Relaxed structures: R-3c AlF3(0001) on C2/c Y2SiO5(11-1)

4 cells of AlF3(0001) on 1 of Y2SiO5(11-1), with [1-100] along [1-10]; the film is strained by −0.4% and −4.4% in the plane and +1.1% along its normal. The learned potential PET-MAD placed the film on the substrate, for up to three pairs of terminations. DFT then relaxed up to 6 Å on each side of the interface, with the rest of the substrate held and the rest of the film rigid, and the same atoms of each slab alone.

The strained slab of R-3c AlF3(0001) alone (36 Al and 108 F atoms), relaxed in r2SCAN+rVV10:
144
Lattice="7.9476 0 0 -0.1044 9.5448 0 0 0 33.6" pbc="T T F"
F 1.855 1.325 6.928
F 1.793 6.106 6.928
F 6.84 3.651 7.19
F 6.806 8.464 7.203
F 4.252 4.23 7.515
F 4.202 8.984 7.515
Al 5.648 3.784 8.319
Al 5.602 8.56 8.323
Al 1.854 1.284 8.532
Al 1.806 6.055 8.531
F 1.605 2.802 9.331
F 1.553 7.572 9.333
F 0.675 0.33 9.362
F 5.73 0.418 9.446
F 4.677 2.675 9.379
F 0.625 5.098 9.355
F 5.68 5.187 9.444
F 4.63 7.446 9.382
F 3.177 0.732 9.482
F 3.127 5.5 9.48
F 7.026 3.092 9.562
F 6.984 7.859 9.554
Al 4.576 1.295 10.49
Al 0.44 3.651 10.479
Al 4.525 6.066 10.489
Al 0.39 8.423 10.479
F 0.395 2.184 11.531
F 3.403 2.214 11.525
F 1.848 4.194 11.489
F 4.321 4.594 11.523
F 0.345 6.958 11.533
F 3.357 6.983 11.532
F 1.793 8.971 11.494
F 4.268 9.367 11.521
F 5.865 1.853 11.578
F 7.34 4.602 11.568
F 5.81 6.622 11.582
F 7.291 9.375 11.568
Al 7.208 1.289 12.603
Al 3.198 3.672 12.577
Al 7.156 6.061 12.604
Al 3.146 8.444 12.577
F 3.063 0.358 13.643
F 6.092 0.353 13.643
F 0.598 0.725 13.643
F 2.092 2.739 13.643
F 7.011 2.744 13.643
F 4.546 3.111 13.643
F 3.011 5.13 13.643
F 6.04 5.126 13.643
F 0.546 5.498 13.643
F 2.04 7.512 13.643
F 6.959 7.516 13.643
F 4.494 7.884 13.643
Al 1.921 1.284 14.696
Al 5.868 3.67 14.696
Al 1.868 6.056 14.696
Al 5.816 8.442 14.696
F 3.245 1.841 15.746
F 0.774 2.207 15.746
F 5.695 2.213 15.746
F 7.192 4.227 15.746
F 1.695 4.599 15.746
F 4.722 4.593 15.746
F 3.193 6.613 15.746
F 0.722 6.979 15.746
F 5.643 6.986 15.746
F 7.14 8.999 15.746
F 1.643 9.372 15.746
F 4.669 9.365 15.746
Al 4.57 1.282 16.798
Al 0.57 3.669 16.798
Al 4.518 6.055 16.798
Al 0.518 8.441 16.798
F 0.414 0.358 17.849
F 3.443 0.353 17.849
F 5.897 0.725 17.849
F 4.362 2.744 17.849
F 7.391 2.739 17.849
F 1.897 3.111 17.849
F 0.362 5.13 17.849
F 3.391 5.126 17.849
F 5.845 5.498 17.849
F 4.309 7.516 17.849
F 7.339 7.512 17.849
F 1.845 7.884 17.849
Al 7.219 1.284 18.901
Al 3.219 3.67 18.901
Al 7.167 6.056 18.901
Al 3.167 8.442 18.901
F 0.595 1.841 19.952
F 3.046 2.213 19.952
F 6.072 2.207 19.951
F 4.543 4.227 19.952
F 2.072 4.593 19.951
F 6.994 4.599 19.952
F 0.543 6.613 19.952
F 2.994 6.986 19.952
F 6.02 6.979 19.951
F 4.491 8.999 19.952
F 2.02 9.365 19.951
F 6.941 9.372 19.952
Al 1.933 1.276 20.994
Al 5.889 3.666 21.016
Al 1.881 6.048 20.994
Al 5.837 8.438 21.016
F 3.275 0.708 22.027
F 1.75 2.733 22.037
F 3.223 5.48 22.027
F 1.698 7.505 22.037
F 0.798 0.383 22.077
F 5.737 0.361 22.057
F 4.757 2.747 22.072
F 7.238 3.137 22.109
F 5.684 5.134 22.057
F 0.746 5.155 22.077
F 4.705 7.52 22.072
F 7.186 7.91 22.109
Al 4.568 1.276 23.103
Al 0.697 3.684 23.124
Al 4.516 6.048 23.103
Al 0.645 8.456 23.124
F 5.97 1.844 24.103
F 2.054 4.221 24.065
F 5.918 6.616 24.103
F 2.002 8.994 24.065
F 3.43 2.138 24.188
F 0.517 2.237 24.249
F 4.427 4.655 24.2
F 3.378 6.91 24.188
F 0.465 7.01 24.249
F 4.375 9.428 24.2
F 7.479 4.533 24.274
F 7.427 9.305 24.274
Al 7.279 1.282 25.074
Al 7.227 6.054 25.074
Al 3.477 3.563 25.29
Al 3.425 8.335 25.29
F 4.892 3.142 26.089
F 4.84 7.914 26.089
F 2.334 3.807 26.462
F 2.282 8.58 26.462
F 7.269 1.266 26.689
F 7.216 6.039 26.689

The interface (36 Al, 108 F, 80 O, 16 Si and 32 Y atoms), relaxed in r2SCAN+rVV10:
272
Lattice="7.9476 0 0 -0.1044 9.5448 0 0 0 57.6" pbc="T T F"
O 3.548 8.671 7.265
O 0.922 3.661 7.437
Y 4.084 6.621 7.584
O 2.619 1.518 8.04
O 5.452 4.922 8.057
Y 1.409 8.827 8.128
Si 1.235 2.329 8.285
O 0.156 1.09 8.364
O 2.191 6.558 8.468
Y 4.394 0.55 8.842
Y 0.463 5.214 8.898
O 7.532 7.509 8.899
O 5.329 2.5 9.408
O 4.872 7.447 9.414
Si 5.303 4.134 9.462
O 1.173 2.959 9.829
Si 6.354 7.928 9.95
O 2.545 8.983 9.962
O 6.093 9.52 10.173
O 6.704 4.426 10.317
O 3.997 4.655 10.304
Y 7.222 1.972 10.725
Y 3.17 6.748 10.821
O 1.357 5.557 10.983
Si 2.288 0.057 11.447
O 6.557 7.28 11.426
O 0.717 0.311 11.614
O 3.171 1.407 11.613
Y 2.388 3.555 11.565
Y 7.481 5.396 12.232
O 2.825 8.429 12.373
O 0.404 3.325 12.497
O 6.283 1.477 12.732
O 3.729 5.921 12.896
Y 7.011 8.903 12.975
Y 4.277 1.236 13.609
O 3.505 3.375 13.58
O 5.938 4.474 13.584
O 0.182 7.056 13.69
Si 4.364 4.738 13.822
O 5.174 8.804 14.186
Y 7.342 2.803 14.378
Y 3.345 7.6 14.434
O 2.602 0.195 14.741
O 7.853 0.328 14.902
O 0.321 4.816 15.091
Si 0.208 6.441 15.198
O 4.047 5.287 15.339
O 5.449 1.877 15.457
Si 1.341 0.723 15.598
O 1.228 2.347 15.705
O 1.644 6.836 15.894
O 6.895 6.968 16.055
Y 2.155 4.36 16.418
Y 6.048 9.109 16.362
O 4.218 7.904 16.61
Si 5.132 2.426 16.974
O 1.367 0.107 17.106
O 3.558 2.689 17.212
O 5.992 3.788 17.216
Y 5.219 5.928 17.186
Y 2.381 7.805 17.821
O 5.768 1.242 17.9
O 3.214 5.686 18.064
O 1.163 3.862 18.323
O 6.556 8.306 18.487
Y 1.995 1.744 18.566
Y 7.105 3.621 19.2
O 6.333 5.761 19.171
O 0.818 6.859 19.175
O 3.01 9.441 19.281
Si 7.192 7.123 19.413
O 0.159 1.645 19.777
Y 6.276 0.44 20.025
Y 2.222 5.189 19.969
O 5.43 2.58 20.332
O 2.732 2.713 20.493
O 3.148 7.202 20.682
Si 3.036 8.826 20.789
O 6.875 7.672 20.93
O 0.329 4.262 21.048
Si 4.168 3.108 21.189
O 4.056 4.732 21.296
O 4.472 9.221 21.485
O 1.775 9.353 21.646
Y 1.032 1.949 21.953
Y 4.982 6.745 22.009
O 7.15 0.744 22.201
Si 0.012 4.811 22.565
O 4.194 2.493 22.697
O 6.386 5.075 22.803
O 0.871 6.173 22.807
Y 0.099 8.313 22.777
Y 5.313 0.645 23.412
O 0.648 3.628 23.491
O 6.041 8.072 23.655
O 1.499 1.085 24.028
O 3.991 6.221 23.953
Y 4.85 4.115 24.167
Y 1.98 5.925 24.822
O 1.243 8.1 24.824
O 3.647 9.267 24.755
O 5.835 2.256 24.865
Si 2.073 9.492 24.968
O 2.981 3.902 25.368
Y 1.112 2.741 25.611
Y 5.051 7.617 25.592
O 6.456 0.095 26.14
O 0.425 4.853 26.124
O 5.627 4.887 26.197
Si 6.016 1.645 26.372
O 1.808 0.547 26.465
O 6.982 7.008 26.541
O 3.115 6.394 26.693
Si 7.039 5.42 26.85
O 7.281 2.475 26.983
O 4.657 1.892 27.243
Y 3.806 4.16 27.441
Y 0.069 8.702 27.411
O 4.284 8.518 27.639
O 2.087 2.883 28.01
Si 3.372 7.247 28.084
Y 3.078 0.718 28.277
O 7.11 5.203 28.482
O 2 8.012 28.528
O 4.275 6.065 28.857
O 0.068 0.779 28.961
Y 0.139 2.998 28.963
F 5.346 3.667 29.054
F 6.525 8.274 29.066
Al 5.741 5.353 29.716
Al 6.926 0.07 30.139
F 3.216 0.668 30.577
F 7.304 4.036 30.908
F 6.715 1.678 30.98
F 1.163 2.447 30.971
F 6.396 6.486 30.955
F 5.253 9.239 31.025
F 4.736 4.593 31.068
F 0.967 6.436 31.117
F 7.828 8.774 31.229
F 3.549 6.74 31.347
Al 3.95 0.183 32.068
Al 7.787 2.735 32.094
Al 7.776 7.194 32.086
Al 3.779 5.364 32.288
F 2.491 0.673 33.002
F 4.864 1.361 32.989
F 0.07 1.21 33.084
F 6.411 3.24 33.138
F 3.89 3.703 33.142
F 6.429 7.946 33.137
F 0.926 3.634 33.183
F 4.007 8.382 33.169
F 2.365 5.647 33.268
F 7.758 5.86 33.286
F 0.91 8.205 33.266
F 4.992 5.97 33.36
Al 1.158 0.225 34.156
Al 5.056 2.749 34.183
Al 1.047 5.049 34.286
Al 5.138 7.484 34.279
F 1.364 1.73 35.208
F 6.185 1.762 35.231
F 3.75 2.151 35.232
F 2.216 4.149 35.305
F 5.247 4.173 35.27
F 7.702 4.454 35.337
F 1.235 6.513 35.321
F 3.736 6.943 35.285
F 2.187 8.924 35.283
F 5.204 8.957 35.268
F 7.645 9.311 35.252
F 6.237 6.587 35.365
Al 6.422 0.305 36.333
Al 2.422 2.692 36.333
Al 6.369 5.078 36.333
Al 2.37 7.464 36.333
F 5.095 0.863 37.384
F 2.63 1.23 37.384
F 7.548 1.235 37.384
F 1.095 3.249 37.384
F 3.548 3.621 37.384
F 6.578 3.616 37.384
F 5.043 5.635 37.384
F 2.578 6.002 37.384
F 7.496 6.007 37.384
F 1.043 8.021 37.384
F 3.496 8.393 37.384
F 6.526 8.389 37.384
Al 3.772 0.304 38.437
Al 7.72 2.69 38.437
Al 3.72 5.077 38.437
Al 7.668 7.463 38.437
F 0.919 1.767 39.487
F 3.946 1.761 39.487
F 6.396 2.133 39.487
F 7.893 4.147 39.487
F 4.867 4.154 39.487
F 2.396 4.52 39.487
F 0.867 6.54 39.487
F 3.893 6.533 39.487
F 6.344 6.906 39.487
F 4.815 8.926 39.487
F 7.841 8.919 39.487
F 2.344 9.292 39.487
Al 1.123 0.305 40.539
Al 5.071 2.692 40.539
Al 1.071 5.078 40.539
Al 5.019 7.464 40.539
F 7.744 0.863 41.59
F 2.25 1.235 41.59
F 5.279 1.23 41.59
F 3.744 3.249 41.59
F 1.279 3.616 41.59
F 6.198 3.621 41.59
F 7.692 5.635 41.59
F 2.198 6.007 41.59
F 5.227 6.002 41.59
F 3.692 8.021 41.59
F 1.227 8.389 41.59
F 6.145 8.393 41.59
Al 6.422 0.304 42.642
Al 2.422 2.69 42.642
Al 6.37 5.077 42.642
Al 2.37 7.463 42.642
F 3.543 1.757 43.707
F 6.57 1.797 43.666
F 1.079 2.158 43.722
F 2.578 4.158 43.685
F 7.508 4.187 43.731
F 5.04 4.501 43.685
F 3.491 6.529 43.707
F 6.518 6.569 43.666
F 1.027 6.93 43.722
F 2.526 8.93 43.685
F 7.455 8.96 43.731
F 4.988 9.273 43.685
Al 3.763 0.285 44.751
Al 7.665 2.72 44.754
Al 3.711 5.058 44.751
Al 7.613 7.492 44.754
F 2.414 0.808 45.81
F 4.921 1.189 45.769
F 7.822 1.226 45.759
F 6.318 3.247 45.815
F 3.863 3.593 45.803
F 2.362 5.58 45.81
F 4.869 5.961 45.769
F 7.77 5.999 45.759
F 6.266 8.019 45.815
F 3.81 8.366 45.803
F 0.883 3.597 45.873
F 0.831 8.369 45.873
Al 1.011 0.37 46.792
Al 0.959 5.143 46.792
Al 4.942 2.635 46.882
Al 4.89 7.408 46.882
F 6.332 1.845 47.907
F 3.839 1.969 47.946
F 7.69 4.329 47.907
F 6.28 6.618 47.907
F 3.787 6.741 47.946
F 7.638 9.102 47.907
F 1.284 1.432 48.039
F 5.152 4.13 47.952
F 1.232 6.205 48.039
F 5.099 8.902 47.952
Al 6.402 0.326 48.701
Al 6.35 5.098 48.701
F 6.435 0.331 50.33
F 6.383 5.103 50.33

The strained slab of R-3c AlF3(0001) alone (36 Al and 108 F atoms), relaxed in r2SCAN+rVV10:
144
Lattice="7.9476 0 0 -0.1044 9.5448 0 0 0 35.84" pbc="T T F"
F 6.567 0.255 7.052
F 6.661 5.444 7.284
Al 6.547 0.358 8.66
Al 6.827 5.453 8.9
F 3.056 5.571 9.263
F 0.401 6.514 9.3
F 6.757 1.881 9.395
F 4.952 9.485 9.408
F 7.76 4.137 9.541
F 7.572 8.947 9.521
F 2.501 9.193 9.479
F 5.357 4.638 9.618
F 1.364 2.136 9.679
F 6.152 6.905 9.698
Al 3.693 0.146 10.616
Al 0.032 2.666 10.553
Al 3.891 5.097 10.595
Al 7.678 7.496 10.614
F 4.857 1.244 11.472
F 3.971 3.574 11.491
F 0.001 1.174 11.637
F 6.491 3.163 11.577
F 3.931 8.287 11.602
F 0.931 8.354 11.608
F 2.518 0.852 11.739
F 0.975 3.619 11.73
F 2.49 5.607 11.686
F 4.928 6.027 11.685
F 7.871 6.012 11.657
F 6.416 8.123 11.748
Al 5.119 2.675 12.607
Al 1.139 0.292 12.696
Al 1.12 5.094 12.701
Al 5.07 7.474 12.74
F 6.207 1.732 13.694
F 3.766 2.172 13.693
F 5.278 4.152 13.674
F 1.252 6.562 13.733
F 1.298 1.755 13.756
F 2.235 4.179 13.791
F 7.721 4.545 13.757
F 6.193 6.561 13.777
F 3.725 6.915 13.768
F 2.177 8.92 13.75
F 5.166 8.946 13.752
F 7.655 9.276 13.753
Al 6.42 0.306 14.796
Al 2.421 2.692 14.796
Al 6.368 5.079 14.796
Al 2.368 7.465 14.796
F 5.093 0.864 15.847
F 2.629 1.231 15.847
F 7.547 1.236 15.847
F 1.094 3.25 15.847
F 3.547 3.622 15.847
F 6.576 3.617 15.847
F 5.041 5.636 15.847
F 2.576 6.003 15.847
F 7.495 6.008 15.847
F 1.041 8.022 15.847
F 3.495 8.394 15.847
F 6.524 8.389 15.847
Al 3.771 0.305 16.899
Al 7.719 2.691 16.899
Al 3.719 5.077 16.899
Al 7.667 7.464 16.899
F 0.918 1.768 17.95
F 4.866 4.154 17.95
F 0.866 6.541 17.95
F 4.814 8.927 17.95
F 3.944 1.762 17.95
F 6.395 2.134 17.95
F 7.892 4.148 17.95
F 2.395 4.52 17.95
F 3.892 6.534 17.95
F 6.343 6.907 17.95
F 7.84 8.92 17.95
F 2.343 9.293 17.95
Al 1.122 0.306 19.002
Al 5.07 2.692 19.002
Al 1.07 5.079 19.002
Al 5.018 7.465 19.002
F 7.743 0.864 20.053
F 2.249 1.236 20.053
F 5.278 1.231 20.053
F 3.743 3.25 20.053
F 1.278 3.617 20.053
F 6.196 3.622 20.053
F 7.69 5.636 20.053
F 2.196 6.008 20.053
F 5.226 6.003 20.053
F 3.691 8.022 20.053
F 1.226 8.389 20.053
F 6.144 8.394 20.053
Al 6.42 0.305 21.105
Al 2.421 2.691 21.105
Al 6.368 5.077 21.105
Al 2.368 7.464 21.105
F 6.569 1.798 22.129
F 2.577 4.159 22.148
F 5.038 4.502 22.148
F 6.516 6.57 22.129
F 2.524 8.931 22.148
F 4.986 9.274 22.148
F 3.542 1.758 22.17
F 1.077 2.159 22.185
F 7.506 4.188 22.194
F 3.49 6.53 22.17
F 1.025 6.931 22.185
F 7.454 8.96 22.194
Al 3.762 0.286 23.214
Al 7.663 2.721 23.217
Al 3.71 5.059 23.214
Al 7.611 7.493 23.217
F 4.92 1.19 24.232
F 7.821 1.227 24.222
F 4.868 5.962 24.232
F 7.769 6 24.222
F 2.412 0.809 24.273
F 6.317 3.248 24.278
F 0.882 3.598 24.336
F 3.861 3.594 24.266
F 2.36 5.581 24.273
F 6.265 8.02 24.278
F 0.829 8.37 24.336
F 3.809 8.366 24.266
Al 1.01 0.371 25.255
Al 4.941 2.636 25.345
Al 0.957 5.144 25.255
Al 4.889 7.408 25.345
F 6.331 1.846 26.37
F 3.837 1.97 26.408
F 5.15 4.131 26.414
F 7.689 4.33 26.37
F 6.278 6.619 26.37
F 3.785 6.742 26.408
F 5.098 8.903 26.414
F 7.637 9.103 26.37
F 1.283 1.433 26.502
F 1.231 6.206 26.502
Al 6.401 0.326 27.163
Al 6.349 5.099 27.163
F 6.434 0.332 28.792
F 6.381 5.104 28.792
